Relaxed structures: WN on amorphous ZrO2

The learned potential PET-MAD made the oxide and the electrode by melting and quenching. DFT then relaxed the atoms toward forces of 0.1 eV/Å.

A periodic stack of oxide and electrode (N59O84W58Zr42), relaxed in r2SCAN:
243
Lattice="10.5 0 0 0 10.5 0 0 0 26.8645" pbc="T T T"
Zr 1.638 2.811 0.025
O 0.192 9.603 0.018
Zr 1.711 8.432 0.174
Zr 9.326 0.665 0.263
Zr 9.525 5.927 0.525
Zr 7.135 3.266 0.554
O 2.961 4.337 0.61
O 5.605 10.136 0.736
O 3.042 1.498 0.929
O 3.375 6.859 0.931
O 0.394 4.266 1.077
O 0.718 6.877 1.099
O 6.019 7.49 1.246
O 0.475 1.649 1.508
O 8.334 4.668 1.64
O 5.622 4.752 1.609
O 2.803 9.419 1.594
O 8.287 9.77 1.584
O 8.346 1.845 1.833
O 5.844 2.177 1.766
Zr 1.994 5.497 2.037
O 8.797 7.129 2.047
Zr 4.298 8.176 2.267
Zr 6.722 0.369 2.395
Zr 2.13 0.674 2.576
Zr 7.036 6.206 2.613
Zr 10.019 2.971 2.837
Zr 5.17 3.449 3.241
Zr 9.231 8.669 3.302
O 0.577 9.586 3.274
O 3.451 4.723 3.364
O 2.667 7.231 3.42
O 5.431 9.546 3.449
O 3.574 2.104 3.64
O 0.807 4.488 3.565
O 5.279 6.899 3.625
O 1.076 1.986 3.974
O 6.82 4.553 3.951
O 8.005 10.126 4.104
O 6.011 1.643 4.221
O 7.64 7.511 4.227
O 2.963 10.169 4.18
O 9.13 2.261 4.531
O 10.458 7.44 4.714
Zr 2.369 3.585 4.87
Zr 1.728 8.572 4.869
Zr 3.981 6.172 5.059
Zr 4.289 0.748 5.192
Zr 6.045 8.399 5.151
Zr 7.63 1.091 5.513
O 4.608 4.159 5.459
O 2.171 5.585 5.637
O 3.886 8.165 5.556
Zr 0.282 1.558 5.906
Zr 6.868 4.731 6.029
O 0.991 10.114 6.022
O 5.983 10.246 6.035
O 2.833 1.892 6.104
Zr 0.176 5.971 6.189
O 0.719 3.63 6.295
O 5.85 6.564 6.27
O 8.741 5.291 6.352
O 7.055 2.737 6.52
O 9.14 0.89 6.788
N 1.189 7.657 7.225
N 3.177 10.145 7.856
N 0.901 1.545 8.016
W 1.236 9.598 8.015
W 3.08 1.72 8.237
N 5.035 1.908 8.153
N 6.661 4.542 8.233
N 9.504 9.316 8.164
W 0.975 3.48 8.445
N 2.73 4.671 8.505
N 0.184 5.48 8.511
W 6.924 2.298 8.558
W 4.69 4.001 8.619
W 8.665 5.003 8.734
N 9.146 2.961 8.755
W 2.106 6.595 8.772
N 8.004 7.012 8.844
N 4.034 7.195 8.826
W 10.097 7.519 8.756
N 7.646 0.51 8.888
W 9.703 0.764 8.935
W 5.956 6.48 8.894
N 6.033 8.742 9.205
W 4.132 9.18 9.235
W 7.965 9.09 9.472
N 0.823 10.27 9.8
N 2.896 1.52 10.227
W 2.733 3.532 10.318
W 5.017 1.928 10.409
N 7.077 2.67 10.474
N 0.647 3.571 10.494
W 1.309 8.53 10.636
N 9.46 1.385 10.836
W 0.476 5.652 10.766
N 4.707 10.297 10.81
W 8.998 3.423 10.866
W 8.053 6.256 10.915
N 5.937 6.796 10.934
W 3.854 6.909 10.94
W 5.468 4.734 10.994
W 7.528 0.771 11.062
N 8.063 8.355 11.421
W 5.969 8.789 11.511
W 1.594 0.638 11.569
N 7.397 4.673 11.878
W 3.408 9.382 12.108
N 0.049 9.834 12.139
N 4.985 3.137 12.222
W 9.843 7.746 12.176
N 1.41 5.117 12.589
W 1.247 2.955 12.706
W 3.573 4.554 12.697
W 9.559 1.092 12.848
N 6.68 10.382 12.755
N 9.815 3.332 12.916
W 2.095 6.899 12.991
W 6.016 1.866 13.293
N 6.161 8.042 13.528
W 7.962 4.096 13.599
W 10.225 5.475 13.708
N 3.914 6.245 13.696
W 8.009 9.2 13.782
W 1.065 9.455 13.876
N 2.668 3.192 13.991
N 7.862 2.096 14.136
N 3.241 9.633 14.065
N 4.574 1.159 14.219
W 2.587 1.133 14.3
N 9.321 7.23 14.274
W 5.372 9.78 14.391
N 6.778 5.406 14.476
N 9.764 10.214 14.508
W 5.403 6.734 14.803
N 1.753 7.802 14.774
N 1.022 5.048 15.448
W 8.219 0.666 15.618
W 6.403 3.281 15.609
N 7.161 9.476 15.688
W 8.277 6.141 15.832
N 4.575 3.915 15.885
W 0.282 7.043 15.941
W 2.572 3.701 16.009
W 2.929 9.008 16.04
N 1.978 1.821 16.103
W 0.392 0.348 16.225
N 4.008 7.311 16.206
N 6.598 1.573 16.426
N 9.649 2.078 16.404
N 7.972 4.226 16.446
W 10.152 4.093 16.512
N 6.439 6.682 16.654
N 9.065 7.73 16.802
W 5.676 8.627 16.794
W 4.664 3.645 17.846
N 3.098 4.997 17.942
N 0.947 6.827 17.916
W 2.959 7.151 17.921
W 8.283 9.278 17.89
W 0.843 8.988 18.029
W 2.524 1.72 18.071
N 2.764 9.259 18.138
N 4.524 1.733 18.2
N 0.757 0.568 18.313
W 6.609 1.268 18.292
W 9.936 2.026 18.377
W 7.795 4.328 18.361
W 1.508 3.977 18.529
N 6.533 9.811 18.529
N 9.949 4.241 18.603
W 6.624 6.711 18.612
W 9.527 6.779 18.6
N 4.85 7.838 18.592
W 4.51 9.903 18.796
N 8.008 2.436 19.023
N 5.863 4.719 19.065
N 9.63 8.73 19.236
N 8.15 5.798 19.704
O 2.706 7.432 20.039
O 3.096 0.635 20.179
O 6.102 1.56 20.32
O 1.448 4.19 20.566
O 10.497 6.541 20.563
O 9.987 2.135 20.666
O 6.388 7.196 20.706
Zr 9.864 4.605 20.858
O 4.947 9.769 20.905
Zr 1.434 1.57 21.085
O 4.318 5.145 21.229
Zr 6.296 5.122 21.221
Zr 2.552 5.809 21.246
O 1.006 9.949 21.17
Zr 7.824 1.977 21.329
Zr 2.941 9.078 21.262
O 8.096 3.926 21.478
Zr 10.22 8.346 21.609
Zr 4.797 1.298 21.898
O 3.135 2.541 21.876
O 8.382 9.116 21.861
Zr 6.286 8.626 22.021
O 6.038 3.047 22.249
O 1.595 7.531 22.445
O 6.626 0.272 22.608
O 4.349 7.962 22.607
O 10.382 4.459 22.855
O 2.975 10.164 23.119
O 1.088 1.882 23.173
O 2.426 5.173 23.178
O 6.407 5.648 23.24
O 9.54 6.975 23.224
O 8.778 1.61 23.257
O 10.318 9.652 23.669
Zr 8.326 10.149 23.75
Zr 2.83 3.23 23.799
O 4.626 1.949 23.923
Zr 0.805 6.08 23.999
O 7.126 8.304 24.046
O 8.058 4.066 24.218
Zr 6.045 3.594 24.288
Zr 1.348 0.232 24.405
Zr 9.786 3.075 24.399
Zr 8 6.251 24.408
Zr 3.749 8.393 24.457
O 4.238 4.39 24.969
O 1.216 3.881 25.1
O 5.183 9.792 25.076
O 2.025 7.315 25.242
O 2.713 1.834 25.37
O 9.834 5.559 25.411
O 0.211 1.441 25.65
O 5.005 7.288 25.646
O 2.709 9.765 25.71
O 8.015 10.238 25.775
O 5.989 2.252 25.992
Zr 4.467 0.902 26.081
O 6.554 4.857 26.078
O 8.739 2.624 26.315
O 8.056 7.167 26.28
Zr 6.588 8.664 26.322
Zr 4.648 5.5 26.682

A periodic stack of oxide and electrode (N59O84W58Zr42), relaxed in r2SCAN:
243
Lattice="10.5 0 0 0 10.5 0 0 0 27.2416" pbc="T T T"
Zr 6.434 8.222 0.122
O 10.06 8.266 0.063
Zr 3.797 10.243 0.446
Zr 7.789 1.556 0.477
O 10.378 5.143 0.588
Zr 3.395 3.127 0.689
O 7.061 10.133 0.85
O 5.599 6.365 0.904
O 6.896 3.433 1.175
Zr 9.485 6.708 1.237
O 1.522 2.409 1.28
O 4.732 8.694 1.416
O 1.942 9.933 1.421
O 9.426 2.571 1.472
O 9.916 0.029 1.796
O 4.37 1.302 1.8
O 2.254 7.203 1.79
O 7.752 7.916 1.866
O 3.801 4.575 2.034
Zr 4.114 6.902 2.303
O 8.426 5.367 2.542
Zr 8.149 9.723 2.608
O 7.462 1.335 2.665
Zr 0.519 1.648 2.811
Zr 7.936 3.385 3.001
Zr 1.506 8.591 3.043
O 10.132 7.499 3.13
Zr 5.456 0.986 3.623
O 6.416 9.717 3.81
O 2.239 2.668 3.918
O 9.799 2.877 3.929
O 5.889 3.07 3.9
O 3.374 8.353 3.855
Zr 3.685 4.18 4.015
O 5.043 5.992 4.01
O 1.063 10.491 3.974
O 2.361 5.556 4.344
Zr 8.769 6.326 4.304
O 8.949 9.922 4.558
O 3.907 0.461 4.896
O 7.966 4.369 4.884
O 7.485 7.505 5.229
O 10.155 5.642 5.534
O 1.256 8.239 5.461
O 6.515 1.1 5.596
Zr 2.509 1.876 5.827
O 4.166 3.185 5.804
Zr 5.621 6.703 5.781
Zr 3.404 9.092 5.802
Zr 7.261 9.748 5.795
Zr 9.887 3.513 5.886
Zr 0.098 10.094 5.861
O 0.314 1.635 5.99
Zr 6.329 3.217 6.032
Zr 1.596 6.18 6.077
O 5.424 8.788 6.279
O 3.619 6.823 6.373
O 1.425 3.957 6.462
O 2.107 10.467 6.618
O 6.09 5.086 6.693
O 8.258 2.749 6.797
O 8.987 9.742 7.076
N 2.505 2.13 7.983
N 2.973 8.678 8.124
N 1.478 5.968 8.217
N 4.736 0.588 8.296
N 8.649 7.419 8.343
N 9.912 4.25 8.401
N 6.102 2.904 8.511
W 1.494 3.764 8.522
W 3.551 6.724 8.575
W 2.609 0.204 8.698
W 8.211 2.912 8.757
N 3.374 4.461 9.018
W 9.586 9.082 8.995
N 0.702 10.288 8.995
W 4.218 2.483 9.069
W 10.067 6.255 9.106
W 4.772 9.201 9.079
N 5.5 6.382 9.2
N 6.91 9.468 9.304
W 6.443 0.939 9.455
W 7.132 7.505 9.713
W 1.679 8.343 9.817
W 9.781 1.152 9.889
W 5.846 4.58 9.875
N 0.798 2.464 9.968
W 1.955 5.687 10.335
N 3.112 1.254 10.487
N 7.871 3.922 10.454
W 10.073 3.971 10.545
N 8.751 6.753 10.685
N 9.277 9.867 10.796
W 4.514 7.201 11.062
W 3.694 9.912 11.267
N 6.83 0.875 11.454
W 6.332 9.452 11.503
N 1.795 9.208 11.568
W 4.908 1.728 11.718
W 8.154 2.288 11.66
W 7.594 5.443 11.662
N 6.505 7.392 11.692
W 1.586 2.136 11.781
N 3.235 5.871 11.863
W 10.187 6.466 12.116
N 10.096 2.722 12.349
W 4.959 4.757 12.35
W 10.43 9.418 12.282
N 3.451 3.065 12.443
W 2.023 7.473 12.709
N 0.917 0.665 12.848
N 3.979 8.411 12.883
W 2.2 4.636 13.034
N 9.204 8.024 13.14
N 6.553 5.428 13.422
W 9.9 4.237 13.632
N 6.347 9.48 13.64
N 5.547 1.659 13.713
N 8.077 1.756 13.71
W 5.731 7.384 13.671
W 6.773 3.348 13.91
W 4.423 10.161 13.976
W 9.927 1.224 14.09
W 8.34 6.285 14.155
N 2.57 6.319 14.313
N 1.022 8.457 14.372
W 4.023 3.049 14.455
W 7.107 0.45 14.788
N 3.259 1.244 14.859
N 0.393 2.763 14.937
W 0.688 6.311 14.945
W 9.555 9.021 14.9
N 8.382 4.317 15.054
W 4.219 5.793 15.204
N 5.47 4.054 15.549
N 3.391 9.288 15.48
N 5.957 7.078 15.624
N 0.186 0.051 15.686
N 9.245 7.094 15.656
N 2.925 3.764 16.022
W 1.814 2.06 16.156
N 7.959 9.478 16.181
N 6.105 1.15 16.308
W 1.53 9.111 16.282
W 10.013 3.704 16.52
W 4.257 0.353 16.632
W 7.115 3.988 16.708
W 4.607 8.208 16.783
N 1.225 7.141 16.881
W 9.312 0.75 17.01
N 3.746 5.988 17.105
W 1.795 5.135 17.162
W 7.333 7.626 17.187
N 2.312 0.392 17.324
N 8.342 2.622 17.264
W 9.963 6.366 17.375
W 4.534 3.971 17.486
N 7.807 5.657 17.531
N 0.364 2.074 17.592
W 6.802 10.388 17.602
N 4.098 2.097 17.897
N 0.082 4.774 18.334
N 9.061 8.02 18.28
W 2.163 2.318 18.736
N 4.06 8.027 18.709
N 1.155 9.114 18.774
N 8.406 0.446 18.922
W 2.942 9.665 18.898
N 2.843 4.118 18.989
W 6.584 5.193 19.002
W 9.873 9.47 18.994
W 7.54 2.317 19.124
W 3.835 5.941 19.072
W 6.009 8.07 19.312
N 5.874 10.011 19.436
W 5.174 1.374 19.508
N 2.99 0.88 19.94
N 5.484 6.339 20.108
O 0.742 2.886 20.245
N 7.407 4 20.171
O 2.202 6.405 20.228
Zr 0.617 5.022 20.445
O 7.454 8.29 20.789
O 4.654 2.943 20.896
O 3.106 8.98 20.934
O 9.619 6.139 20.978
O 9.951 10.238 21.003
Zr 7.293 10.365 21.027
O 8.158 1.81 21.133
O 5.442 0.716 21.532
Zr 10.232 1.981 21.741
Zr 6.533 3.074 21.878
Zr 2.982 7.11 22.005
Zr 3.468 0.166 22.051
O 4.238 5.544 22.215
Zr 8.112 6.722 22.157
Zr 3.278 3.617 22.308
O 2.052 1.82 22.442
O 1.731 4.929 22.352
O 9.659 3.593 22.536
O 7.137 4.917 22.665
Zr 0.046 9.425 22.793
O 1.29 7.777 22.863
O 6.276 7.333 23.039
O 9.022 8.268 23.193
O 7.008 10.094 23.233
O 5.084 3.561 23.374
O 3.924 8.694 23.359
O 9.787 0.806 23.454
O 1.912 10.145 23.522
O 7.379 2.319 23.743
Zr 5.467 5.723 23.926
O 4.254 0.947 23.969
O 8.825 6.034 24.135
Zr 8.609 4.02 24.332
Zr 5.747 8.858 24.345
O 2.879 3.307 24.376
O 3.237 6.442 24.381
Zr 8.122 0.545 24.668
Zr 2.294 1.318 24.732
Zr 2.157 8.283 24.742
Zr 1.772 5.03 24.948
O 0.069 4.014 25.025
O 0.084 9.231 24.995
Zr 5.232 2.471 25.118
O 6.651 4.483 25.154
Zr 9.285 7.613 25.323
O 0.839 6.807 25.385
O 5.713 7.049 25.515
O 7.635 8.954 25.522
O 6.623 1.339 25.995
O 0.896 1.487 26.125
O 5.048 9.444 26.216
O 2.349 9.733 26.171
O 8.582 3.217 26.307
O 3.681 1.569 26.433
O 9.096 0.543 26.488
O 4.839 3.859 26.644
O 2.104 4.196 26.739
O 8.058 6.528 26.877
Zr 0.075 3.333 27.083
Zr 6.603 4.938 27.139
Zr 0.378 10.129 27.083

A periodic stack of oxide and electrode (N59O84W58Zr42), relaxed in r2SCAN:
243
Lattice="10.5 0 0 0 10.5 0 0 0 26.7566" pbc="T T T"
Zr 6.812 6.391 0
Zr 8.472 9.524 0.021
O 4.798 10.436 0.033
O 9.077 4.646 0.159
Zr 2.024 5.855 0.2
Zr 8.022 2.794 0.323
O 0.845 1.017 0.481
Zr 2.265 2.564 0.639
O 4.912 6.852 0.661
O 6.159 1.916 0.826
O 8.695 0.925 0.895
O 6.71 4.549 1.048
O 2.344 7.693 1.127
O 8.345 6.99 1.257
O 6.881 9.396 1.313
O 2.847 4.49 1.682
Zr 5.045 3.688 1.797
O 3.601 1.499 1.866
O 0.589 5.903 1.905
O 9.641 9.309 1.933
Zr 5.503 0.385 2.194
Zr 9.16 5.3 2.218
O 4.327 9.094 2.237
Zr 10.141 0.974 2.283
O 8.939 3.045 2.32
O 1.183 2.465 2.553
Zr 4.427 7.145 2.72
Zr 0.896 8.099 2.809
Zr 7.844 8.558 2.917
O 6.456 7.113 2.992
O 1.304 10.137 2.956
O 5.641 2.408 3.185
O 4.938 4.989 3.448
O 2.508 6.775 3.499
Zr 1.82 4.638 3.572
O 9.548 7.314 3.626
O 7.014 10.428 3.577
Zr 2.537 1.182 3.665
O 7.796 4.918 3.894
O 10.392 4.498 4.017
O 3.076 3.129 4.216
O 9.554 1.192 4.315
O 4.261 0.515 4.456
Zr 8.774 3.164 4.502
O 4.73 7.367 4.824
Zr 6.561 6.267 4.936
Zr 5.095 3.285 4.975
O 1.029 8.155 4.979
O 7.626 8.395 5.03
O 7.075 2.304 5.303
O 2.308 5.318 5.532
Zr 7.44 0.15 5.618
O 1.823 0.811 5.612
Zr 2.871 7.412 5.597
Zr 9.565 7.733 5.67
O 5.666 4.887 6.098
O 9.467 9.683 6.127
O 8.184 6.295 6.253
O 9.72 2.836 6.377
Zr 3.848 0.419 6.505
Zr 10.497 0.92 6.466
O 4.181 2.482 6.636
O 5.888 0.065 6.806
O 3.606 8.967 6.791
W 1.829 5.313 7.42
N 8.166 0.987 7.542
N 0.001 5.908 7.493
N 2.619 6.96 7.646
W 8.685 2.912 8.179
N 7.385 4.307 8.167
N 3.778 4.694 8.152
W 8.697 6.013 8.191
N 2.723 0.94 8.299
N 5.651 7.005 8.396
W 5.636 5.121 8.466
N 10.455 0.687 8.588
W 3.512 2.696 8.567
N 1.633 3.66 8.564
W 3.921 8.191 8.681
W 6.761 0.583 8.835
N 5.333 2.013 8.978
N 8.416 7.837 8.978
N 5.094 9.862 9.227
W 10.432 4.486 9.299
N 0.574 8.412 9.276
W 9.469 9.57 9.354
W 1.606 10.315 9.448
W 6.409 8.415 9.567
N 8.07 2.107 9.926
W 2.648 4.993 10.055
N 8.776 5.467 10.195
N 3.635 6.739 10.166
N 5.719 4.809 10.327
W 10.166 1.683 10.434
W 7.514 4.058 10.445
N 7.698 9.993 10.408
N 3.505 3.155 10.534
W 9.808 7.108 10.569
W 2.001 7.834 10.613
W 5.02 1.686 10.886
N 1.07 5.976 10.869
N 0.112 3.526 11.027
N 0.04 10.254 10.965
W 4.173 9.623 11.129
N 5.817 8.112 11.447
W 7.507 1.029 11.706
W 1.873 2.784 11.693
N 6.419 2.904 11.927
W 1.797 0.169 12.091
W 4.593 4.05 12.087
W 4.357 6.828 12.054
N 8.56 7.648 12.093
N 5.578 0.261 12.208
N 9.249 1.745 12.303
N 8.291 4.558 12.354
W 7.285 9.105 12.528
W 10.357 8.793 12.597
W 1.707 5.418 12.794
W 10.022 3.556 13.02
N 5.724 5.582 13.013
W 9.38 6.124 13.217
W 2.488 8.217 13.249
N 2.881 3.715 13.268
W 4.167 0.69 13.647
N 7.716 0.424 13.667
N 0.674 7.103 13.671
W 6.88 3.901 13.775
N 3.243 6.354 13.8
W 9.695 0.545 13.938
N 6.418 8.369 14.1
W 1.786 2.014 14.26
N 9.832 9.102 14.532
N 5.557 1.895 14.619
N 0.343 4.544 14.611
N 8.396 3.163 14.656
W 6.515 6.404 14.689
W 4.222 3.412 14.752
N 8.482 6.929 14.803
W 4.707 9.122 15.309
N 5.752 4.582 15.414
N 2.793 8.519 15.355
N 0.417 0.919 15.516
W 7.462 1.384 15.506
W 8.072 8.823 15.479
W 0.861 8.095 15.569
W 10.031 2.786 15.759
W 3.404 6.538 15.877
N 6.446 10.122 15.937
W 2.351 0.062 15.973
N 2.943 4.575 16.051
N 5.345 7.254 16.117
W 4.906 1.142 16.475
W 0.921 5.062 16.554
W 8.88 6.499 16.705
W 2.538 2.699 16.88
N 9.089 4.333 17.05
W 6.889 4.68 17
W 9.677 0.102 17.126
N 6.702 2.682 17.083
N 0.968 9.539 17.118
N 0.284 6.891 17.191
W 7.095 10.388 17.826
N 3.311 7.32 17.931
W 8.589 2.318 17.97
W 5.382 6.753 18.033
N 7.459 6.337 18.13
W 4.192 9.482 18.105
W 3.093 5.168 18.157
N 5.256 4.678 18.418
W 1.493 8.141 18.386
N 5.2 0.77 18.519
W 4.564 2.797 18.476
W 0.624 3.177 18.464
W 8.283 8.251 18.477
W 1.529 0.518 18.555
N 5.963 8.697 18.598
N 1.206 5.062 18.742
N 10.181 1.277 18.815
N 2.556 2.119 18.9
N 9.93 8.977 18.888
N 2.742 9.64 19.434
O 7.798 3.133 19.79
O 5.535 6.805 20.144
O 7.486 10.29 20.116
Zr 6.502 1.563 20.269
O 3.256 5.269 20.285
O 1.373 7.436 20.377
O 8.02 7.957 20.566
O 4.854 2.826 20.657
O 0.472 3.358 20.798
Zr 5.171 4.966 20.757
Zr 1.292 5.43 20.907
Zr 5.967 8.711 20.862
O 0.637 10.428 21.11
O 9.695 5.57 21.21
Zr 9.185 9.879 21.24
O 5.211 0.128 21.258
Zr 8.905 3.661 21.368
Zr 2.241 9.089 21.456
O 9.274 1.633 21.817
O 7.136 5.013 21.819
O 4.077 8.232 21.856
Zr 0.99 1.743 22.215
Zr 8.339 6.756 22.224
O 6.703 2.263 22.424
O 2.742 2.838 22.368
O 2.639 0.351 22.544
Zr 4.349 1.514 22.496
O 9.727 8.337 22.536
O 6.596 7.85 22.742
O 4.752 5.306 22.793
O 2.11 5.545 22.824
O 7.834 10.203 22.845
O 1.908 8.065 23.281
O 8.583 3.689 23.464
Zr 3.728 6.986 23.498
O 0.713 3.412 23.691
Zr 6.387 4.094 23.673
O 0.038 0.779 23.806
Zr 8.381 1.526 23.842
O 9.37 6.195 23.919
O 5.15 0.423 24.081
O 4.577 3.034 24.055
Zr 2.641 3.995 24.108
Zr 6.459 9.303 24.22
Zr 0.197 7.742 24.32
O 4.727 8.165 24.865
Zr 9.966 4.423 25.03
O 6.759 5.471 25.017
O 6.849 2.668 25.188
O 3.183 5.831 25.223
O 7.611 0.18 25.327
Zr 1.19 0.302 25.414
O 2.719 1.651 25.461
O 9.362 2.472 25.558
O 10.127 9.21 25.569
O 0.511 6.334 25.739
O 7.377 8.128 25.666
O 2.293 9.209 25.666
Zr 5.047 1.71 25.755
O 1.401 3.979 26.107
O 4.142 3.315 26.69
Zr 3.885 8.706 26.729

A periodic stack of oxide and electrode (N59O84W58Zr42), relaxed in r2SCAN:
243
Lattice="10.5 0 0 0 10.5 0 0 0 27.4906" pbc="T T T"
O 4.469 2.399 0.085
Zr 8.761 8.956 0.409
O 2.514 0.358 0.527
Zr 3.519 7.314 0.47
O 8.441 2.207 0.644
Zr 9.799 3.942 0.575
Zr 6.811 5.63 0.551
O 1.101 2.671 0.732
O 4.797 8.935 0.653
O 1.782 8.197 1.016
Zr 6.362 2.287 1.105
O 10.378 10.37 1.118
O 0.641 5.144 1.342
O 5.002 6.202 1.316
O 7.294 7.644 1.259
O 9.777 7.71 1.708
O 5.308 0.692 1.751
O 3.168 3.957 1.791
O 7.826 10.104 1.78
O 6.006 4.126 1.965
O 8.282 5.161 1.978
Zr 1.797 9.898 2.231
Zr 5.955 9.329 2.36
Zr 9.221 1.164 2.482
Zr 1 6.733 2.473
O 9.829 3.108 2.571
O 3.139 6.974 2.681
Zr 1.528 3.086 2.864
Zr 4.22 5.183 2.988
O 7.295 2.055 3.081
Zr 8.333 7.062 3.09
O 0.785 0.964 3.185
O 3.646 9.653 3.3
O 3.151 2.025 3.553
Zr 7.371 4.033 3.623
O 6.215 7.739 3.644
O 2.04 4.968 3.714
O 1.303 8.567 3.708
O 10.228 6.396 4.03
O 6.135 10.362 4.272
O 5.453 4.215 4.376
O 8.573 8.486 4.433
O 9.059 0.883 4.491
O 7.834 5.696 4.643
Zr 4.048 0.748 4.711
Zr 3.122 7.963 4.697
O 0.62 3.057 4.871
O 4.147 6.243 4.947
Zr 0.436 1.029 5.354
Zr 7.258 1.284 5.421
O 7.822 3.312 5.587
Zr 1.2 4.86 5.575
Zr 6.67 8.474 5.558
O 2.348 0.677 5.825
Zr 9.992 7.668 5.769
O 4.431 9.124 5.791
O 5.304 1.919 5.886
O 1.674 7.009 5.856
O 0.034 9.566 6.077
O 2.783 3.914 6.293
Zr 4.666 4.693 6.275
O 7.639 10.027 6.356
O 10.056 5.547 6.572
O 8.096 7.298 6.624
Zr 8.116 5.048 6.719
O 6.246 5.644 7.183
N 0.067 1.4 7.397
N 5.998 8.507 7.733
N 3.912 0.575 7.791
N 7.236 1.542 7.843
N 3.658 5.968 7.789
W 4.139 9.202 7.922
W 2.192 7.281 7.981
N 0.143 7.686 7.962
W 1.974 1.048 8.139
W 5.295 1.852 8.082
W 10.498 9.72 8.076
N 4.567 3.572 8.233
W 2.486 4.246 8.378
W 7.556 10.006 8.376
N 9.25 3.759 8.535
W 9.133 1.633 8.646
W 10.321 5.71 8.693
W 6.576 7.018 8.768
N 8.304 6.105 8.946
W 4.605 5.242 9.527
W 2.307 9.125 9.801
N 2.243 0.896 10.012
N 5.279 1.587 10.016
N 7.306 8.816 10.031
N 4.382 9.383 10.025
W 0.433 3.49 10.105
N 0.346 9.532 10.119
N 6.238 4.364 10.221
W 8.194 4.373 10.156
N 9.892 1.475 10.441
N 2.312 3.934 10.388
W 1.865 6.059 10.44
N 5.49 6.896 10.361
N 10.414 6.791 10.602
W 8.918 10.011 10.631
W 6.046 10.347 10.826
W 8.358 7.104 10.858
W 3.878 7.603 11.165
W 3.703 1.283 11.381
W 6.045 2.756 11.446
W 0.908 0.477 11.58
N 9.349 3.656 11.55
W 0.275 8.361 11.873
W 8.479 1.833 11.981
W 3.429 4.431 12.004
W 6.116 5.718 12.017
W 10.252 5.305 12.101
N 8.833 8.671 12.278
N 2.632 0.057 12.637
N 2.979 2.573 12.705
N 8.142 6.095 12.677
N 6.236 9.669 12.748
N 5.346 4.061 12.903
N 3.63 8.044 13.049
N 0.126 1.585 13.105
W 2.15 6.702 13.247
W 7.189 7.967 13.248
N 0.154 6.927 13.371
W 4.315 9.983 13.43
W 6.687 0.882 13.747
N 2.643 4.824 13.834
W 4.591 2.486 13.859
W 1.324 3.031 13.935
N 8.019 2.493 13.969
N 10.315 4.409 14.143
N 5.906 6.578 14.053
W 1.381 0.218 14.279
W 8.994 5.976 14.489
W 9.384 1.015 14.669
W 4.469 7.689 14.871
N 4.689 0.686 14.994
N 8.367 7.762 14.966
N 10.247 9.739 14.95
N 2.37 7.265 15.224
W 0.271 7.936 15.187
W 8.985 3.52 15.305
N 7.555 0.465 15.475
N 7.468 4.886 15.477
N 4.334 3.465 15.649
W 2.758 5 15.759
W 5.51 5.452 15.786
N 1.643 3.29 15.897
N 2.416 10.153 15.921
W 2.952 1.718 16.035
N 5.907 8.786 16.035
W 7.863 9.163 16.215
W 4.253 9.787 16.656
N 1.297 5.799 17.063
W 3.074 7.24 17.12
W 8.386 1.266 17.222
W 0.444 2.247 17.203
N 9.126 3.328 17.247
W 6.169 7.263 17.428
N 6.795 2.566 17.512
W 4.953 3.063 17.49
W 7.297 4.565 17.518
N 8.25 6.661 17.604
W 10.27 7.107 17.579
N 4.232 1.097 17.681
W 1.406 9.941 17.673
N 7.738 9.889 18.078
N 10.178 0.731 18.174
N 4.469 8.365 18.218
W 4.557 5.335 18.617
N 1.166 3.381 18.688
W 2.698 1.947 18.763
N 0.663 8.387 18.898
W 9.467 9.593 18.879
W 1.222 5.228 18.952
N 6.393 5.836 19.058
N 2.891 6.332 19.126
N 3.956 3.548 19.24
W 2.812 8.576 19.325
N 2.421 0.089 19.413
N 10.068 5.954 19.649
W 8.236 6.549 19.618
N 8.481 8.244 20.333
O 10.316 10.169 20.659
O 4.326 9.072 20.812
O 2.727 2.109 20.991
O 1.361 4.667 21.093
O 7.983 5.213 21.099
O 2.002 8.036 21.149
O 4.272 5.614 21.29
Zr 10.447 8.113 21.411
Zr 3.353 0.3 21.451
O 7.675 0.271 21.629
Zr 3.197 3.932 21.577
O 6.014 7.358 21.572
O 8.662 2.669 21.745
Zr 9.85 4.588 21.733
Zr 6.297 9.326 21.911
Zr 3.775 7.411 22.094
O 5.251 0.707 22.191
Zr 9.687 0.793 22.177
O 5.569 3.557 22.199
Zr 6.284 5.507 22.201
Zr 6.878 2.015 22.584
O 9.961 6.49 22.621
O 0.619 1.946 22.924
O 9.982 9.334 23.024
O 2.346 10.265 22.985
O 4.662 8.735 23.379
O 2.575 4.145 23.481
O 9.796 4.127 23.669
O 2.378 7.354 23.667
O 7.152 8.734 23.697
O 7.457 5.492 23.946
O 4.873 6.078 23.858
O 8.426 0.889 24.035
Zr 0.98 3.162 24.414
O 6.808 2.759 24.507
Zr 2.765 9.217 24.594
Zr 8.831 9.337 24.711
Zr 9.488 5.835 24.868
Zr 2.901 5.808 24.991
Zr 5.979 4.555 25.165
Zr 5.739 8.156 25.191
O 0.942 5.159 25.291
O 9.694 7.723 25.487
O 4.495 9.961 25.537
O 4.078 4.186 25.597
O 1.29 9.972 25.652
Zr 8.03 1.831 25.92
O 2.089 2.211 25.86
O 3.677 7.627 25.864
O 10.013 2.625 26.088
O 6.105 6.367 26.253
O 7.34 8.827 26.252
O 9.224 0.05 26.389
O 8.86 5.272 26.743
Zr 0.719 0.901 26.894
O 6.481 1.013 26.857
O 6.722 3.811 26.939
O 2.765 5.628 27.109
Zr 4.452 0.362 27.331
Zr 2.91 3.554 27.312
